Relaxed structures: Fm-3m HoAs(100) on R-3c AlF3(11-20)

6 cells of HoAs(100) on 3 of AlF3(11-20), with [011] along [1-100]; the film is strained by +2.1% and +1.9% in the plane and −0.3% along its normal. The learned potential PET-MAD placed the film on the substrate, for up to three pairs of terminations. DFT then relaxed up to 6 Å on each side of the interface, with the rest of the substrate held and the rest of the film rigid, and the same atoms of each slab alone.

The strained slab of Fm-3m HoAs(100) alone (24 As and 24 Ho atoms), relaxed in r2SCAN+rVV10:
48
Lattice="-4.6015 6.9142 0 -10.3893 -6.9142 0 0 0 22.4" pbc="T T F"
As -11.44 -3.446 6.856
As -7.977 -1.142 6.856
As -13.741 0.011 6.856
As -4.514 1.163 6.856
As -10.278 2.315 6.856
As -6.815 4.62 6.856
Ho -8.559 -4.023 7.018
Ho -5.096 -1.718 7.018
Ho -10.859 -0.565 7.018
Ho -1.633 0.587 7.018
Ho -7.396 1.739 7.018
Ho -3.933 4.044 7.018
As -8.559 -4.024 9.802
Ho -11.44 -3.448 9.758
As -5.095 -1.719 9.802
Ho -7.977 -1.143 9.758
As -10.859 -0.567 9.802
Ho -13.741 0.009 9.758
As -1.632 0.586 9.802
Ho -4.514 1.161 9.758
As -7.396 1.738 9.802
Ho -10.278 2.314 9.758
As -3.933 4.043 9.802
Ho -6.815 4.619 9.758
As -11.442 -3.45 12.632
As -7.979 -1.145 12.632
As -13.742 0.007 12.632
As -4.515 1.16 12.632
As -10.279 2.312 12.632
As -6.816 4.617 12.632
Ho -8.557 -4.026 12.662
Ho -5.094 -1.721 12.662
Ho -10.858 -0.569 12.662
Ho -1.631 0.584 12.662
Ho -7.395 1.736 12.662
Ho -3.932 4.041 12.662
Ho -11.443 -3.448 15.446
Ho -7.98 -1.143 15.446
Ho -13.743 0.009 15.446
Ho -4.516 1.161 15.446
Ho -10.28 2.314 15.446
Ho -6.817 4.619 15.446
As -8.558 -4.024 15.585
As -5.095 -1.72 15.585
As -10.859 -0.567 15.585
As -1.632 0.585 15.585
As -7.396 1.738 15.585
As -3.933 4.042 15.585
